Relaxed structures from a DFT study of Mo(NMe2)4 adsorbed on TiN(111), with a full layer of O in the places of the next N

They can include metastable forms and reference structures, such as a clean host or a free molecule. Learned potentials proposed many of the starting structures, and made any amorphous part.

A slab (C8H24MoN40O24Ti48), relaxed in r2SCAN+rVV10 with the first 48 atoms held:
145
Lattice="10.3475 0 0 -5.1737 8.9612 0 0 0 33" pbc="T T F"
O 1.725 0 5
O 6.898 0 5
O -0.862 1.494 5
O 4.311 1.494 5
O 1.725 2.987 5
O 6.898 2.987 5
O -0.862 4.481 5
O 4.311 4.481 5
O -3.449 5.974 5
O 1.725 5.974 5
O -0.862 7.468 5
O 4.311 7.468 5
Ti 3.449 0 5.95
Ti 8.623 0 5.95
Ti 0.862 1.494 5.95
Ti 6.036 1.494 5.95
Ti -1.725 2.987 5.95
Ti 3.449 2.987 5.95
Ti 0.862 4.481 5.95
Ti 6.036 4.481 5.95
Ti -1.725 5.974 5.95
Ti 3.449 5.974 5.95
Ti -4.311 7.468 5.95
Ti 0.862 7.468 5.95
N 0 0 7.17
N 5.174 0 7.17
N 2.587 1.494 7.17
N 7.761 1.494 7.17
N 0 2.987 7.17
N 5.174 2.987 7.17
N -2.587 4.481 7.17
N 2.587 4.481 7.17
N 0 5.974 7.17
N 5.174 5.974 7.17
N -2.587 7.468 7.17
N 2.587 7.468 7.17
Ti 1.725 0 8.389
Ti 6.898 0 8.389
Ti -0.862 1.494 8.389
Ti 4.311 1.494 8.389
Ti 1.725 2.987 8.389
Ti 6.898 2.987 8.389
Ti -0.862 4.481 8.389
Ti 4.311 4.481 8.389
Ti -3.449 5.974 8.389
Ti 1.725 5.974 8.389
Ti -0.862 7.468 8.389
Ti 4.311 7.468 8.389
N 3.45 0.001 9.611
N 8.623 0.001 9.61
N 0.864 1.494 9.611
N 6.036 1.494 9.61
N -1.723 2.988 9.608
N 3.45 2.988 9.609
N 0.864 4.482 9.611
N 6.036 4.482 9.61
N -1.724 5.975 9.611
N 3.45 5.975 9.611
N -4.311 7.469 9.61
N 0.863 7.468 9.61
Ti 0.001 0.001 10.823
Ti 5.176 -0.001 10.822
Ti 2.59 1.497 10.826
Ti 7.763 1.497 10.824
Ti 0 2.989 10.822
Ti 5.175 2.989 10.824
Ti -2.585 4.48 10.823
Ti 2.59 4.48 10.825
Ti 0.002 5.976 10.823
Ti 5.176 5.978 10.822
Ti -2.588 7.469 10.824
Ti 2.586 7.47 10.824
N 1.726 0 12.061
N -0.86 1.494 12.058
N 4.31 1.496 12.06
N 1.728 2.989 12.061
N 6.9 2.989 12.055
N -0.86 4.483 12.058
N 4.31 4.482 12.06
N -3.448 5.978 12.058
N 1.726 5.977 12.061
N -0.86 7.469 12.06
N 4.314 7.47 12.061
N 1.726 8.96 12.059
Ti 3.456 0.01 13.297
Ti 8.627 0.011 13.296
Ti 0.87 1.505 13.289
Ti 6.042 1.506 13.276
Ti -1.723 2.997 13.287
Ti 3.459 2.997 13.31
Ti 0.87 4.489 13.291
Ti 6.042 4.488 13.277
Ti -1.72 5.983 13.295
Ti 3.457 5.984 13.296
Ti -4.306 7.48 13.306
Ti 0.868 7.476 13.304
O -0.001 0.002 14.245
O 2.59 1.493 14.244
O 7.764 1.495 14.244
O -0.003 2.987 14.242
O 5.176 2.986 14.246
O -2.584 4.479 14.244
O 2.589 4.48 14.245
O 0 5.971 14.245
O 5.176 5.977 14.236
O -2.588 7.466 14.243
O 2.586 7.469 14.244
O 0.001 8.957 14.236
H -0.75 1.74 16.232
H -0.775 4.239 16.239
H 6.539 1.262 16.341
H 6.526 4.676 16.346
H 4.797 1.092 16.63
H 4.778 4.806 16.614
C 5.792 0.848 17.02
C 5.763 5.065 17.021
H 5.845 6.159 17.031
H 0.724 8.718 17.015
C -1.008 1.766 17.294
C -1.026 4.197 17.302
H 8.747 0.879 17.522
H -1.631 5.074 17.544
N 8.583 2.975 17.598
H -0.074 1.73 17.87
H -0.09 4.241 17.874
N 5.982 1.375 18.368
N 5.948 4.525 18.363
Mo 7.016 2.962 18.689
H 3.923 4.753 18.934
H 3.97 1.094 18.96
C 4.989 0.872 19.302
C 4.933 4.994 19.291
H 4.992 6.085 19.4
H -0.099 8.743 19.395
H 5.133 1.315 20.289
H 5.074 4.542 20.275
N 7.527 2.969 20.561
H 7.678 0.88 20.694
H -2.74 5.06 20.705
C 7.98 1.771 21.248
C -2.407 4.178 21.253
H 9.073 1.754 21.361
H -1.315 4.231 21.365
H 7.544 1.715 22.254
H 7.504 4.213 22.261

A slab (C8H24MoN40O24Ti48), relaxed in r2SCAN+rVV10 with the first 48 atoms held:
145
Lattice="10.3475 0 0 -5.1737 8.9612 0 0 0 33" pbc="T T F"
O 1.725 0 5
O 6.898 0 5
O -0.862 1.494 5
O 4.311 1.494 5
O 1.725 2.987 5
O 6.898 2.987 5
O -0.862 4.481 5
O 4.311 4.481 5
O -3.449 5.974 5
O 1.725 5.974 5
O -0.862 7.468 5
O 4.311 7.468 5
Ti 3.449 0 5.95
Ti 8.623 0 5.95
Ti 0.862 1.494 5.95
Ti 6.036 1.494 5.95
Ti -1.725 2.987 5.95
Ti 3.449 2.987 5.95
Ti 0.862 4.481 5.95
Ti 6.036 4.481 5.95
Ti -1.725 5.974 5.95
Ti 3.449 5.974 5.95
Ti -4.311 7.468 5.95
Ti 0.862 7.468 5.95
N 0 0 7.17
N 5.174 0 7.17
N 2.587 1.494 7.17
N 7.761 1.494 7.17
N 0 2.987 7.17
N 5.174 2.987 7.17
N -2.587 4.481 7.17
N 2.587 4.481 7.17
N 0 5.974 7.17
N 5.174 5.974 7.17
N -2.587 7.468 7.17
N 2.587 7.468 7.17
Ti 1.725 0 8.389
Ti 6.898 0 8.389
Ti -0.862 1.494 8.389
Ti 4.311 1.494 8.389
Ti 1.725 2.987 8.389
Ti 6.898 2.987 8.389
Ti -0.862 4.481 8.389
Ti 4.311 4.481 8.389
Ti -3.449 5.974 8.389
Ti 1.725 5.974 8.389
Ti -0.862 7.468 8.389
Ti 4.311 7.468 8.389
N 8.63 0 9.615
N 0.861 1.486 9.616
N 6.038 1.496 9.616
N -1.717 2.976 9.597
N 3.456 3.001 9.595
N 0.863 4.482 9.616
N 6.035 4.489 9.615
N -1.728 5.979 9.614
N 3.456 5.977 9.615
N -4.312 7.469 9.608
N 0.85 7.468 9.595
N -1.73 8.957 9.614
Ti 2.607 1.532 10.782
Ti 7.783 1.494 10.833
Ti -0.008 2.969 10.829
Ti 5.165 3.011 10.826
Ti -2.566 4.447 10.786
Ti 2.611 4.486 10.829
Ti -0.011 5.991 10.83
Ti 2.548 7.469 10.787
Ti -0.011 8.948 10.822
Ti 5.199 6.02 10.887
Ti -2.634 7.47 10.875
Ti -5.147 8.921 10.879
N 1.747 0.046 12.024
N 4.311 1.506 12.05
N -3.426 5.934 12.025
N 4.269 7.47 12.032
N -0.864 1.5 12.06
N 1.732 2.991 12.055
N 6.908 2.987 12.057
N -0.863 4.471 12.06
N 4.31 4.481 12.059
N 1.718 5.978 12.055
N -0.857 7.469 12.052
N 1.719 8.959 12.054
Ti 3.417 0.009 13.203
Ti 0.886 1.471 13.217
Ti 6.057 4.511 13.214
Ti -1.759 5.98 13.207
Ti 3.462 6.01 13.215
Ti 3.471 8.935 13.21
Ti 6.043 1.5 13.315
Ti 3.446 2.987 13.339
Ti 0.859 4.497 13.326
Ti 0.869 7.484 13.333
Ti -1.719 3.006 13.358
O 5.186 0.002 14.237
O 7.751 1.505 14.232
O -0.004 2.997 14.238
O 5.167 2.97 14.229
O 2.575 4.469 14.236
O 0.009 5.978 14.237
O 2.578 7.467 14.242
O 2.592 1.496 14.251
O 7.758 4.482 14.257
O -2.551 7.475 14.338
O 10.321 0.042 14.404
O 5.145 5.925 14.421
Ti 6.033 7.466 14.806
H 7.381 0.066 16.11
H 3.572 4.635 16.293
H 1.214 6.696 16.403
H 2.505 0.226 16.469
H 4.886 3.477 16.49
H -2.984 5.569 16.717
H -1.857 6.931 16.69
N -3.895 7.486 16.814
H 8.877 0.433 16.943
H 0.862 0.601 16.986
C 4.156 4.087 17.031
C 2.747 8.867 17.046
C -2.785 6.558 17.134
C -3.481 8.868 17.133
N 2.962 7.449 17.28
C 1.721 6.7 17.375
H 3.484 3.414 17.582
H 1.919 5.666 17.658
H 7.347 0.36 17.867
Mo 4.688 6.889 17.852
N 4.815 5.001 17.955
H 1.045 7.152 18.115
H -2.655 6.478 18.221
H -3.131 8.924 18.169
H 6.464 3.749 18.358
C 5.678 4.297 18.893
H 0.187 0.478 19.299
H 5.098 3.564 19.469
H 6.143 4.998 19.587
N 4.773 7.46 19.712
C 4.971 8.841 20.122
H 9.206 0.339 20.464
H 3.917 5.69 20.464
C 4.085 6.723 20.765
H 3.112 7.175 21.006
H -4.659 8.904 20.952
H 4.681 6.723 21.688

A slab (C8H24MoN40O24Ti48), relaxed in r2SCAN+rVV10 with the first 48 atoms held:
145
Lattice="10.3475 0 0 -5.1737 8.9612 0 0 0 33" pbc="T T F"
O 1.725 0 5
O 6.898 0 5
O -0.862 1.494 5
O 4.311 1.494 5
O 1.725 2.987 5
O 6.898 2.987 5
O -0.862 4.481 5
O 4.311 4.481 5
O -3.449 5.974 5
O 1.725 5.974 5
O -0.862 7.468 5
O 4.311 7.468 5
Ti 3.449 0 5.95
Ti 8.623 0 5.95
Ti 0.862 1.494 5.95
Ti 6.036 1.494 5.95
Ti -1.725 2.987 5.95
Ti 3.449 2.987 5.95
Ti 0.862 4.481 5.95
Ti 6.036 4.481 5.95
Ti -1.725 5.974 5.95
Ti 3.449 5.974 5.95
Ti -4.311 7.468 5.95
Ti 0.862 7.468 5.95
N 0 0 7.17
N 5.174 0 7.17
N 2.587 1.494 7.17
N 7.761 1.494 7.17
N 0 2.987 7.17
N 5.174 2.987 7.17
N -2.587 4.481 7.17
N 2.587 4.481 7.17
N 0 5.974 7.17
N 5.174 5.974 7.17
N -2.587 7.468 7.17
N 2.587 7.468 7.17
Ti 1.725 0 8.389
Ti 6.898 0 8.389
Ti -0.862 1.494 8.389
Ti 4.311 1.494 8.389
Ti 1.725 2.987 8.389
Ti 6.898 2.987 8.389
Ti -0.862 4.481 8.389
Ti 4.311 4.481 8.389
Ti -3.449 5.974 8.389
Ti 1.725 5.974 8.389
Ti -0.862 7.468 8.389
Ti 4.311 7.468 8.389
N 3.451 0.001 9.611
N 8.623 0.002 9.611
N 0.863 1.495 9.61
N 6.037 1.495 9.611
N -1.725 2.988 9.61
N 3.45 2.988 9.61
N 0.863 4.482 9.611
N 6.036 4.481 9.611
N -1.724 5.975 9.61
N 3.449 5.975 9.61
N -4.311 7.469 9.608
N 0.863 7.469 9.61
Ti 0.003 0.001 10.824
Ti 5.177 0.001 10.825
Ti 2.587 1.497 10.822
Ti 7.762 1.497 10.826
Ti -0.002 2.989 10.821
Ti 5.173 2.988 10.827
Ti -2.586 4.482 10.823
Ti 2.59 4.481 10.824
Ti 0.001 5.979 10.826
Ti 5.175 5.978 10.822
Ti -2.588 7.469 10.823
Ti 2.587 7.47 10.824
N 1.724 0.002 12.056
N 6.897 0.001 12.063
N -0.863 1.496 12.059
N 4.312 1.498 12.06
N 1.726 2.99 12.059
N 6.899 2.987 12.062
N -0.862 4.482 12.061
N 4.311 4.48 12.06
N -3.448 5.975 12.058
N 1.723 5.977 12.061
N -0.86 7.468 12.06
N 4.312 7.469 12.057
Ti 3.453 0.01 13.274
Ti 8.626 0.008 13.29
Ti 0.869 1.501 13.285
Ti 6.043 1.501 13.302
Ti -1.722 2.999 13.301
Ti 3.453 2.994 13.31
Ti 0.867 4.491 13.298
Ti 6.039 4.486 13.287
Ti -1.721 5.985 13.299
Ti 3.453 5.98 13.287
Ti -4.307 7.478 13.29
Ti 0.869 7.479 13.309
O 5.172 -0.001 14.244
O 2.582 1.495 14.243
O 7.763 1.495 14.245
O -0.002 2.987 14.237
O 5.17 2.985 14.247
O -2.588 4.484 14.246
O 2.586 4.479 14.243
O -0.001 5.975 14.245
O 5.175 5.976 14.241
O -2.591 7.465 14.244
O 2.59 7.466 14.245
O 5.174 8.957 14.245
H 6.69 6.015 16.242
H 4.379 6.98 16.265
H -0.195 0.982 16.389
H -1.994 8.593 16.354
H 3.986 1.193 16.575
H 0.15 2.688 16.698
C 3.812 0.209 17.028
C -0.338 1.795 17.101
H -0.395 8.66 17.112
H 8.932 1.999 17.173
C -3.571 6.269 17.302
C 4.519 7.162 17.334
H -2.525 6.501 17.513
N 5.928 7.412 17.616
H 3.915 8.026 17.618
H 6.481 5.387 17.886
H 4.159 6.28 17.879
N 3.186 0.325 18.34
N 0.201 1.438 18.408
Mo -3.834 8.875 18.689
H 4.155 2.136 18.852
H 0.636 3.427 18.981
C 3.978 1.13 19.256
H 4.958 0.663 19.423
C 0.117 2.536 19.357
H -0.932 2.813 19.528
H 3.475 1.223 20.221
H 0.557 2.25 20.314
N -3.969 8.404 20.568
H 9.553 0.055 20.738
H -2.039 7.59 20.695
C -2.975 7.595 21.254
C 5.111 8.416 21.279
H -3.309 6.556 21.379
H 4.704 7.402 21.405
H -2.776 8 22.256
H 5.236 8.846 22.282

A slab (C8H24MoN40O24Ti48), relaxed in r2SCAN+rVV10 with the first 48 atoms held:
145
Lattice="10.3475 0 0 -5.1737 8.9612 0 0 0 33" pbc="T T F"
O 1.725 0 5
O 6.898 0 5
O -0.862 1.494 5
O 4.311 1.494 5
O 1.725 2.987 5
O 6.898 2.987 5
O -0.862 4.481 5
O 4.311 4.481 5
O -3.449 5.974 5
O 1.725 5.974 5
O -0.862 7.468 5
O 4.311 7.468 5
Ti 3.449 0 5.95
Ti 8.623 0 5.95
Ti 0.862 1.494 5.95
Ti 6.036 1.494 5.95
Ti -1.725 2.987 5.95
Ti 3.449 2.987 5.95
Ti 0.862 4.481 5.95
Ti 6.036 4.481 5.95
Ti -1.725 5.974 5.95
Ti 3.449 5.974 5.95
Ti -4.311 7.468 5.95
Ti 0.862 7.468 5.95
N 0 0 7.17
N 5.174 0 7.17
N 2.587 1.494 7.17
N 7.761 1.494 7.17
N 0 2.987 7.17
N 5.174 2.987 7.17
N -2.587 4.481 7.17
N 2.587 4.481 7.17
N 0 5.974 7.17
N 5.174 5.974 7.17
N -2.587 7.468 7.17
N 2.587 7.468 7.17
Ti 1.725 0 8.389
Ti 6.898 0 8.389
Ti -0.862 1.494 8.389
Ti 4.311 1.494 8.389
Ti 1.725 2.987 8.389
Ti 6.898 2.987 8.389
Ti -0.862 4.481 8.389
Ti 4.311 4.481 8.389
Ti -3.449 5.974 8.389
Ti 1.725 5.974 8.389
Ti -0.862 7.468 8.389
Ti 4.311 7.468 8.389
N 3.446 0.006 9.612
N 8.631 0.003 9.615
N 0.862 1.495 9.609
N 6.023 1.495 9.595
N -1.717 2.988 9.615
N 3.444 2.984 9.615
N 0.862 4.473 9.616
N 6.038 4.484 9.616
N -1.718 5.962 9.596
N 3.457 5.987 9.597
N -4.313 7.475 9.615
N 0.864 7.469 9.615
Ti 5.164 0.017 10.829
Ti 7.723 1.496 10.786
Ti 5.163 2.974 10.821
Ti -2.565 4.48 10.835
Ti 2.607 4.519 10.784
Ti -0.008 5.955 10.824
Ti 5.166 5.997 10.832
Ti -2.567 7.433 10.785
Ti 2.612 7.472 10.828
Ti 0.027 0.046 10.885
Ti 2.54 1.497 10.875
Ti 0.026 2.947 10.882
N 9.443 1.499 12.032
N 1.747 3.031 12.027
N -3.424 8.919 12.022
N 6.893 0.006 12.051
N 4.317 1.497 12.051
N 6.892 2.988 12.057
N -0.863 4.485 12.059
N 4.309 4.494 12.056
N -3.442 5.972 12.059
N 1.735 5.977 12.055
N -0.861 7.46 12.053
N 4.31 7.466 12.062
Ti 3.417 0.006 13.205
Ti 8.64 0.038 13.207
Ti -1.706 2.963 13.221
Ti 3.417 2.996 13.207
Ti 0.884 4.46 13.216
Ti -4.288 7.5 13.215
Ti 6.042 1.509 13.327
Ti 6.047 4.489 13.327
Ti -1.722 5.997 13.331
Ti 0.858 7.486 13.315
Ti 3.45 5.979 13.366
O 5.188 0.002 14.236
O 7.751 1.494 14.237
O 5.182 2.988 14.236
O 7.754 4.489 14.239
O 0 5.99 14.222
O 5.165 5.961 14.241
O 2.575 7.456 14.238
O 2.626 1.49 14.337
O 2.587 4.483 14.256
O -2.584 7.47 14.252
O -0.029 3.042 14.43
O 5.147 8.924 14.4
Ti 0.86 1.496 14.808
H 7.312 0.083 16.117
H 6.392 2.472 16.323
H -1.382 4.507 16.259
H 0.004 5.565 16.523
H -2.735 8.64 16.463
H 3.344 1.887 16.714
H 2.284 3.301 16.733
N 1.283 1.428 16.809
C -0.783 4.997 17.026
H -4.397 8.332 16.962
H 3.596 8.656 17.006
C 1.634 0.028 17.122
C 7.835 0.268 17.057
C 2.429 2.302 17.148
N 8.111 1.684 17.226
C 6.915 2.504 17.284
H 7.176 3.542 17.491
H -1.422 5.703 17.574
Mo -0.481 2.149 17.785
N -0.218 4.018 17.947
H 2.053 8.845 17.888
H 6.23 2.142 18.064
H 2.547 2.373 18.237
H -3.203 8.912 18.161
H 1.511 5.13 18.416
C 0.671 4.636 18.921
H 5.273 8.513 19.234
H 0.134 5.402 19.495
N -0.431 1.549 19.637
H 1.062 3.889 19.611
C 10.068 0.164 20.051
H -1.239 3.344 20.385
H 3.939 8.697 20.384
C -1.11 2.304 20.683
H 0.425 0.081 20.89
H 8.245 1.884 20.906
H -0.53 2.28 21.616

A slab (C8H24MoN40O24Ti48), relaxed in rev-vdW-DF2 with the first 48 atoms held:
145
Lattice="10.362 0 0 -5.181 8.9737 0 0 0 33.0462" pbc="T T F"
O 1.727 0 5.007
O 6.908 0 5.007
O -0.863 1.496 5.007
O 4.317 1.496 5.007
O 1.727 2.991 5.007
O 6.908 2.991 5.007
O -0.863 4.487 5.007
O 4.317 4.487 5.007
O -3.454 5.982 5.007
O 1.727 5.982 5.007
O -0.863 7.479 5.007
O 4.317 7.479 5.007
Ti 3.454 0 5.958
Ti 8.635 0 5.958
Ti 0.863 1.496 5.958
Ti 6.045 1.496 5.958
Ti -1.727 2.991 5.958
Ti 3.454 2.991 5.958
Ti 0.863 4.487 5.958
Ti 6.045 4.487 5.958
Ti -1.727 5.982 5.958
Ti 3.454 5.982 5.958
Ti -4.317 7.479 5.958
Ti 0.863 7.479 5.958
N 0 0 7.18
N 5.181 0 7.18
N 2.591 1.496 7.18
N 7.772 1.496 7.18
N 0 2.991 7.18
N 5.181 2.991 7.18
N -2.591 4.487 7.18
N 2.591 4.487 7.18
N 0 5.982 7.18
N 5.181 5.982 7.18
N -2.591 7.479 7.18
N 2.591 7.479 7.18
Ti 1.727 0 8.401
Ti 6.908 0 8.401
Ti -0.863 1.496 8.401
Ti 4.317 1.496 8.401
Ti 1.727 2.991 8.401
Ti 6.908 2.991 8.401
Ti -0.863 4.487 8.401
Ti 4.317 4.487 8.401
Ti -3.454 5.982 8.401
Ti 1.727 5.982 8.401
Ti -0.863 7.479 8.401
Ti 4.317 7.479 8.401
N 3.45 0.006 9.626
N 8.642 0.003 9.628
N 0.863 1.497 9.622
N 6.031 1.497 9.609
N -1.72 2.992 9.627
N 3.449 2.988 9.628
N 0.863 4.479 9.629
N 6.046 4.49 9.629
N -1.72 5.971 9.609
N 3.462 5.996 9.61
N -4.319 7.486 9.628
N 0.865 7.479 9.628
Ti 5.172 0.016 10.844
Ti 7.735 1.498 10.803
Ti 5.171 2.981 10.838
Ti -2.571 4.487 10.849
Ti 2.61 4.523 10.801
Ti -0.007 5.966 10.839
Ti 5.174 6.003 10.847
Ti -2.571 7.446 10.802
Ti 2.612 7.482 10.843
Ti 0.025 0.042 10.895
Ti 2.547 1.499 10.887
Ti 0.024 2.954 10.893
N 9.461 1.5 12.049
N 1.747 3.031 12.044
N -3.432 8.936 12.04
N 6.903 0.005 12.066
N 4.322 1.499 12.066
N 6.902 2.993 12.071
N -0.864 4.491 12.073
N 4.315 4.499 12.073
N -3.449 5.981 12.073
N 1.737 5.985 12.071
N -0.862 7.472 12.068
N 4.316 7.476 12.076
Ti 3.422 0.003 13.224
Ti 8.648 0.039 13.224
Ti -1.712 2.966 13.236
Ti 3.421 3.002 13.226
Ti 0.887 4.468 13.233
Ti -4.292 7.51 13.233
Ti 6.048 1.509 13.342
Ti 6.054 4.495 13.344
Ti -1.725 6.002 13.343
Ti 0.859 7.495 13.332
Ti 3.456 5.989 13.381
O 5.193 0.003 14.265
O 7.763 1.496 14.266
O 5.188 2.991 14.265
O 2.59 4.488 14.283
O 7.765 4.495 14.265
O 0 5.997 14.252
O 5.173 5.972 14.27
O -2.588 7.481 14.279
O 2.579 7.469 14.266
O 2.624 1.492 14.366
O 5.153 8.938 14.426
O -0.031 3.047 14.454
Ti 0.858 1.5 14.847
H 7.379 0.029 16.177
H -1.505 4.461 16.32
H 6.411 2.422 16.391
H -0.142 5.578 16.521
H -2.799 8.616 16.501
H 3.349 1.851 16.764
H 2.308 3.295 16.806
N 1.269 1.429 16.877
H -4.467 8.346 17.04
C 7.873 0.215 17.143
C -0.893 4.982 17.066
H 3.638 8.619 17.123
C 1.595 0.015 17.183
C 2.439 2.281 17.213
N 8.13 1.64 17.328
C 6.912 2.439 17.374
H 7.144 3.484 17.619
H -1.541 5.677 17.637
Mo -0.477 2.147 17.888
N -0.255 4.034 17.978
H 2.053 8.792 17.956
H 6.208 2.038 18.131
H -3.222 8.899 18.221
H 2.572 2.339 18.31
H 1.448 5.234 18.365
C 0.648 4.703 18.914
H 0.097 5.456 19.509
H 5.384 8.602 19.465
H 1.107 3.978 19.599
N -0.42 1.627 19.772
C 10.139 0.264 20.251
H -1.287 3.441 20.437
H 4.005 8.782 20.586
C -1.117 2.416 20.788
H 8.262 1.971 21.044
H 0.471 0.247 21.114
H -0.524 2.46 21.722

A slab (C8H24MoN40O24Ti48), relaxed in vdW-DF2 with the first 48 atoms held:
145
Lattice="10.6041 0 0 -5.3021 9.1834 0 0 0 33.8184" pbc="T T F"
O 1.768 0 5.124
O 7.069 0 5.124
O -0.883 1.531 5.124
O 4.418 1.531 5.124
O 1.768 3.061 5.124
O 7.069 3.061 5.124
O -0.883 4.592 5.124
O 4.418 4.592 5.124
O -3.535 6.122 5.124
O 1.768 6.122 5.124
O -0.883 7.653 5.124
O 4.418 7.653 5.124
Ti 3.534 0 6.098
Ti 8.837 0 6.098
Ti 0.883 1.531 6.098
Ti 6.186 1.531 6.098
Ti -1.768 3.061 6.098
Ti 3.534 3.061 6.098
Ti 0.883 4.592 6.098
Ti 6.186 4.592 6.098
Ti -1.768 6.122 6.098
Ti 3.534 6.122 6.098
Ti -4.418 7.653 6.098
Ti 0.883 7.653 6.098
N 0 0 7.348
N 5.302 0 7.348
N 2.651 1.531 7.348
N 7.953 1.531 7.348
N 0 3.061 7.348
N 5.302 3.061 7.348
N -2.651 4.592 7.348
N 2.651 4.592 7.348
N 0 6.122 7.348
N 5.302 6.122 7.348
N -2.651 7.653 7.348
N 2.651 7.653 7.348
Ti 1.768 0 8.597
Ti 7.069 0 8.597
Ti -0.883 1.531 8.597
Ti 4.418 1.531 8.597
Ti 1.768 3.061 8.597
Ti 7.069 3.061 8.597
Ti -0.883 4.592 8.597
Ti 4.418 4.592 8.597
Ti -3.535 6.122 8.597
Ti 1.768 6.122 8.597
Ti -0.883 7.653 8.597
Ti 4.418 7.653 8.597
N 3.532 0.003 9.85
N 0.884 1.532 9.84
N 6.173 1.532 9.828
N -1.76 6.11 9.828
N 3.543 6.135 9.829
N 8.842 0.002 9.852
N -1.763 3.062 9.852
N 3.531 3.059 9.853
N 0.883 4.587 9.853
N 6.187 4.593 9.857
N -4.419 7.657 9.852
N 0.885 7.653 9.856
Ti 5.296 0.027 11.098
Ti 7.902 1.53 11.054
Ti 5.293 3.036 11.09
Ti -2.622 4.597 11.103
Ti 2.679 4.642 11.056
Ti -0.017 6.099 11.093
Ti 5.283 6.146 11.102
Ti -2.625 7.606 11.055
Ti 2.683 7.648 11.097
Ti 0.037 0.061 11.157
Ti 2.587 1.534 11.151
Ti 0.035 3.005 11.157
N 7.064 0.008 12.346
N 4.424 1.533 12.348
N 9.665 1.534 12.31
N 1.796 3.116 12.306
N -3.504 9.131 12.303
N 7.062 3.055 12.353
N -0.884 4.594 12.354
N 4.413 4.605 12.353
N -3.524 6.122 12.354
N 1.781 6.123 12.352
N -0.887 7.641 12.351
N 4.417 7.651 12.357
Ti 3.495 0.013 13.518
Ti 8.863 0.041 13.517
Ti -1.738 3.032 13.531
Ti 3.495 3.062 13.517
Ti 0.9 4.558 13.528
Ti -4.399 7.697 13.526
Ti 6.198 4.601 13.631
Ti 0.875 7.668 13.62
Ti 6.194 1.547 13.733
Ti -1.77 6.149 13.733
Ti 3.529 6.121 13.779
O 5.323 0.012 14.575
O 7.939 1.529 14.583
O 5.317 3.053 14.578
O -2.652 4.61 14.575
O 2.655 4.599 14.601
O -0.012 6.136 14.568
O 5.283 6.11 14.582
O 2.645 7.633 14.579
O -2.647 7.651 14.596
O 2.651 1.528 14.685
O 5.292 9.178 14.736
O -0.009 3.08 14.763
Ti 0.885 1.53 15.238
H 2.265 9.154 16.6
H 6.599 2.363 16.849
H -1.555 4.41 16.755
H -0.177 5.506 16.902
H -2.984 8.765 16.935
H 3.356 1.81 17.216
N 1.253 1.413 17.322
H 2.345 3.259 17.313
C -0.937 4.954 17.465
H -4.65 8.542 17.471
C 8.034 0.122 17.575
H 3.663 8.727 17.577
C -3.753 9.148 17.615
C 2.464 2.239 17.681
N 8.313 1.558 17.801
C 7.077 2.369 17.834
H -1.566 5.679 18.001
H 7.308 3.402 18.094
Mo -0.522 2.1 18.415
N -0.307 4.025 18.434
H 2.068 8.907 18.355
H 6.366 1.966 18.569
H -3.396 9.039 18.644
H 2.602 2.259 18.77
H 1.388 5.26 18.804
C 0.598 4.742 19.363
H 0.039 5.497 19.93
H 5.454 8.771 20.038
H 1.059 4.046 20.064
N -0.478 1.592 20.342
C 10.314 0.207 20.818
H -1.334 3.41 21.03
H 4.058 8.933 21.122
C -1.183 2.388 21.373
H 8.438 1.956 21.616
H 0.38 0.185 21.689
H -0.596 2.416 22.302
